Relaxed structures: P-3m1 MgCl2(0001) on P-4m2 CdZnTe2(112) [zincblende (110)]

10 cells of MgCl2(0001) on 2 of CdZnTe2(112), with [1-100] along [1-10]; the film is strained by +0.1% and −1.0% in the plane and +0.2% along its normal. The learned potential PET-MAD placed the film on the substrate, for up to three pairs of terminations. DFT then relaxed up to 6 Å on each side of the interface, with the rest of the substrate held and the rest of the film rigid, and the same atoms of each slab alone.

The interface (20 Cd, 80 Cl, 40 Mg, 40 Te and 20 Zn atoms), relaxed in r2SCAN+rVV10:
200
Lattice="6.2657 0 0 0 17.8853 0 0 0 57.6" pbc="T T F"
Te 1.535 8.486 6.703
Te 1.535 17.429 6.703
Te 1.324 4.248 6.866
Te 1.324 13.191 6.866
Cd 2.679 1.925 7.517
Cd 2.679 10.868 7.517
Zn 2.688 6.335 7.555
Zn 2.688 15.277 7.555
Zn 0.023 4.149 9.147
Te 4.729 6.304 9.147
Cd 0.087 8.62 9.109
Zn 0.023 13.092 9.147
Te 4.729 15.247 9.147
Cd 0.087 17.563 9.109
Te 4.747 1.997 9.345
Te 4.747 10.94 9.345
Te 1.564 4.096 11.331
Te 1.564 13.039 11.331
Zn 3.133 1.951 11.446
Cd 3.133 6.422 11.446
Zn 3.133 10.894 11.446
Cd 3.133 15.365 11.446
Te 1.566 8.753 11.538
Te 1.566 17.695 11.538
Te 4.699 1.897 13.588
Te 4.699 10.84 13.588
Cd 0 4.228 13.681
Zn 0 8.699 13.681
Cd 0 13.17 13.681
Zn 0 17.642 13.681
Te 4.699 6.558 13.774
Te 4.699 15.5 13.774
Te 1.566 8.645 15.824
Te 1.566 17.588 15.824
Cd 3.133 2.033 15.916
Zn 3.133 6.504 15.916
Cd 3.133 10.975 15.916
Zn 3.133 15.447 15.916
Te 1.566 4.362 16.009
Te 1.566 13.305 16.009
Te 4.699 6.45 18.059
Te 4.699 15.393 18.059
Te 4.699 2.167 18.244
Zn 0 4.309 18.151
Cd 0 8.78 18.151
Te 4.699 11.11 18.244
Zn 0 13.251 18.151
Cd 0 17.723 18.151
Te 1.566 4.255 20.294
Te 1.566 13.198 20.294
Zn 3.133 2.114 20.387
Cd 3.133 6.585 20.387
Zn 3.133 11.056 20.387
Cd 3.133 15.528 20.387
Te 1.566 8.915 20.48
Te 1.566 17.858 20.48
Te 4.656 2.051 22.563
Cd 6.237 4.367 22.582
Zn 6.25 8.868 22.594
Te 4.658 10.995 22.56
Cd 6.233 13.315 22.58
Zn 6.251 17.812 22.596
Te 4.693 6.715 22.721
Te 4.688 15.659 22.725
Te 1.576 8.804 24.726
Te 1.578 17.749 24.731
Te 1.585 4.512 24.884
Zn 3.148 6.666 24.901
Te 1.565 13.456 24.893
Zn 3.139 15.607 24.905
Cd 3.173 2.18 24.989
Cd 3.155 11.127 24.968
Zn 5.818 4.493 26.474
Zn 5.793 13.419 26.483
Cd 5.789 8.888 26.568
Cd 5.796 17.812 26.582
Te 4.44 6.563 27.179
Te 4.425 15.495 27.187
Te 4.689 2.337 27.331
Te 4.635 11.272 27.33
Cl 6.138 0.402 30.629
Cl 6.139 3.987 30.638
Cl 3.001 5.758 30.647
Cl 6.167 7.566 30.625
Cl 3.028 9.343 30.613
Cl 3.025 12.933 30.622
Cl 6.167 14.708 30.627
Cl 3.004 16.516 30.64
Cl 2.984 2.192 30.667
Cl 6.191 11.136 30.654
Mg 4.046 0.405 32.019
Mg 0.915 2.196 32.027
Mg 4.048 3.983 32.02
Mg 0.928 5.77 32.02
Mg 4.067 7.559 31.991
Mg 0.951 9.347 32.021
Mg 4.079 11.138 31.988
Mg 0.952 12.929 32.023
Mg 4.068 14.714 31.992
Mg 0.928 16.502 32.015
Cl 1.96 0.402 33.404
Cl 5.098 2.192 33.394
Cl 1.963 3.985 33.409
Cl 5.106 5.778 33.386
Cl 1.987 7.561 33.389
Cl 5.116 9.346 33.376
Cl 2.006 11.136 33.391
Cl 5.118 12.928 33.378
Cl 1.989 14.717 33.391
Cl 5.106 16.498 33.383
Cl 6.169 0.406 36.484
Cl 3.036 2.195 36.484
Cl 6.169 3.984 36.484
Cl 3.036 5.772 36.484
Cl 6.169 7.561 36.484
Cl 3.036 9.349 36.484
Cl 6.169 11.138 36.484
Cl 3.036 12.926 36.484
Cl 6.169 14.715 36.484
Cl 3.036 16.503 36.484
Mg 4.083 0.407 37.857
Mg 0.95 2.196 37.857
Mg 4.083 3.984 37.857
Mg 0.95 5.773 37.857
Mg 4.083 7.561 37.857
Mg 0.95 9.35 37.857
Mg 4.083 11.138 37.857
Mg 0.95 12.927 37.857
Mg 4.083 14.715 37.857
Mg 0.95 16.504 37.857
Cl 1.996 0.406 39.229
Cl 5.129 2.195 39.229
Cl 1.996 3.984 39.229
Cl 5.129 5.772 39.229
Cl 1.996 7.561 39.229
Cl 5.129 9.349 39.229
Cl 1.996 11.138 39.229
Cl 5.129 12.926 39.229
Cl 1.996 14.715 39.229
Cl 5.129 16.503 39.229
Cl 6.169 0.406 42.344
Cl 3.036 2.195 42.344
Cl 6.169 3.984 42.344
Cl 3.036 5.772 42.344
Cl 6.169 7.561 42.344
Cl 3.036 9.349 42.344
Cl 6.169 11.138 42.344
Cl 3.036 12.926 42.344
Cl 6.169 14.715 42.344
Cl 3.036 16.503 42.344
Mg 4.083 0.407 43.716
Mg 0.95 2.196 43.716
Mg 4.083 3.984 43.716
Mg 0.95 5.773 43.716
Mg 4.083 7.561 43.716
Mg 0.95 9.35 43.716
Mg 4.083 11.138 43.716
Mg 0.95 12.927 43.716
Mg 4.083 14.715 43.716
Mg 0.95 16.504 43.716
Cl 1.996 0.406 45.089
Cl 5.129 2.195 45.089
Cl 1.996 3.984 45.089
Cl 5.129 5.772 45.089
Cl 1.996 7.561 45.089
Cl 5.129 9.349 45.089
Cl 1.996 11.138 45.089
Cl 5.129 12.926 45.089
Cl 1.996 14.715 45.089
Cl 5.129 16.503 45.089
Cl 6.181 0.405 48.184
Cl 3.049 2.194 48.184
Cl 6.181 3.982 48.184
Cl 3.049 5.771 48.184
Cl 6.181 7.559 48.184
Cl 3.049 9.348 48.184
Cl 6.181 11.136 48.184
Cl 3.049 12.925 48.184
Cl 6.181 14.713 48.184
Cl 3.049 16.502 48.184
Mg 4.094 0.406 49.555
Mg 0.961 2.195 49.555
Mg 4.094 3.983 49.555
Mg 0.961 5.772 49.555
Mg 4.094 7.56 49.555
Mg 0.961 9.349 49.555
Mg 4.094 11.137 49.555
Mg 0.961 12.926 49.555
Mg 4.094 14.714 49.555
Mg 0.961 16.503 49.555
Cl 2.01 0.406 50.94
Cl 5.142 2.195 50.94
Cl 2.01 3.983 50.94
Cl 5.142 5.772 50.94
Cl 2.01 7.561 50.94
Cl 5.142 9.349 50.94
Cl 2.01 11.138 50.94
Cl 5.142 12.926 50.94
Cl 2.01 14.715 50.94
Cl 5.142 16.503 50.94

The strained slab of P-3m1 MgCl2(0001) alone (80 Cl and 40 Mg atoms), relaxed in r2SCAN+rVV10:
120
Lattice="6.2657 0 0 0 17.8853 0 0 0 33.6" pbc="T T F"
Cl 6.152 0.406 6.652
Cl 3.019 2.195 6.652
Cl 6.152 3.983 6.652
Cl 3.019 5.772 6.652
Cl 6.152 7.56 6.652
Cl 3.019 9.349 6.652
Cl 6.152 11.137 6.652
Cl 3.019 12.926 6.652
Cl 6.152 14.714 6.652
Cl 3.019 16.503 6.652
Mg 4.065 0.408 8.035
Mg 0.932 2.197 8.035
Mg 4.065 3.985 8.035
Mg 0.932 5.774 8.035
Mg 4.065 7.562 8.035
Mg 0.932 9.351 8.035
Mg 4.065 11.139 8.035
Mg 0.932 12.928 8.035
Mg 4.065 14.716 8.035
Mg 0.932 16.505 8.035
Cl 1.979 0.408 9.404
Cl 5.112 2.196 9.404
Cl 1.979 3.985 9.404
Cl 5.112 5.773 9.404
Cl 1.979 7.562 9.404
Cl 5.112 9.35 9.404
Cl 1.979 11.139 9.404
Cl 5.112 12.927 9.404
Cl 1.979 14.716 9.404
Cl 5.112 16.504 9.404
Cl 6.169 0.406 12.492
Cl 3.036 2.195 12.492
Cl 6.169 3.983 12.492
Cl 3.036 5.771 12.492
Cl 6.169 7.56 12.492
Cl 3.036 9.349 12.492
Cl 6.169 11.137 12.492
Cl 3.036 12.926 12.492
Cl 6.169 14.714 12.492
Cl 3.036 16.503 12.492
Mg 4.083 0.407 13.864
Mg 0.95 2.195 13.864
Mg 4.083 3.984 13.864
Mg 0.95 5.772 13.864
Mg 4.083 7.561 13.864
Mg 0.95 9.349 13.864
Mg 4.083 11.138 13.864
Mg 0.95 12.926 13.864
Mg 4.083 14.715 13.864
Mg 0.95 16.503 13.864
Cl 1.996 0.406 15.237
Cl 5.129 2.195 15.237
Cl 1.996 3.983 15.237
Cl 5.129 5.771 15.237
Cl 1.996 7.56 15.237
Cl 5.129 9.349 15.237
Cl 1.996 11.137 15.237
Cl 5.129 12.926 15.237
Cl 1.996 14.714 15.237
Cl 5.129 16.503 15.237
Cl 6.169 0.406 18.351
Cl 3.036 2.195 18.351
Cl 6.169 3.983 18.351
Cl 3.036 5.771 18.351
Cl 6.169 7.56 18.351
Cl 3.036 9.349 18.351
Cl 6.169 11.137 18.351
Cl 3.036 12.926 18.351
Cl 6.169 14.714 18.351
Cl 3.036 16.503 18.351
Mg 4.083 0.407 19.724
Mg 0.95 2.195 19.724
Mg 4.083 3.984 19.724
Mg 0.95 5.772 19.724
Mg 4.083 7.561 19.724
Mg 0.95 9.349 19.724
Mg 4.083 11.138 19.724
Mg 0.95 12.926 19.724
Mg 4.083 14.715 19.724
Mg 0.95 16.503 19.724
Cl 1.996 0.406 21.096
Cl 5.129 2.195 21.096
Cl 1.996 3.983 21.096
Cl 5.129 5.771 21.096
Cl 1.996 7.56 21.096
Cl 5.129 9.349 21.096
Cl 1.996 11.137 21.096
Cl 5.129 12.926 21.096
Cl 1.996 14.714 21.096
Cl 5.129 16.503 21.096
Cl 6.181 0.405 24.191
Cl 3.049 2.193 24.191
Cl 6.181 3.982 24.191
Cl 3.049 5.77 24.191
Cl 6.181 7.559 24.191
Cl 3.049 9.347 24.191
Cl 6.181 11.136 24.191
Cl 3.049 12.924 24.191
Cl 6.181 14.713 24.191
Cl 3.049 16.501 24.191
Mg 4.094 0.406 25.563
Mg 0.961 2.194 25.563
Mg 4.094 3.983 25.563
Mg 0.961 5.771 25.563
Mg 4.094 7.56 25.563
Mg 0.961 9.348 25.563
Mg 4.094 11.137 25.563
Mg 0.961 12.925 25.563
Mg 4.094 14.714 25.563
Mg 0.961 16.503 25.563
Cl 2.009 0.406 26.948
Cl 5.142 2.194 26.948
Cl 2.009 3.983 26.948
Cl 5.142 5.771 26.948
Cl 2.009 7.56 26.948
Cl 5.142 9.348 26.948
Cl 2.009 11.137 26.948
Cl 5.142 12.926 26.948
Cl 2.009 14.714 26.948
Cl 5.142 16.503 26.948
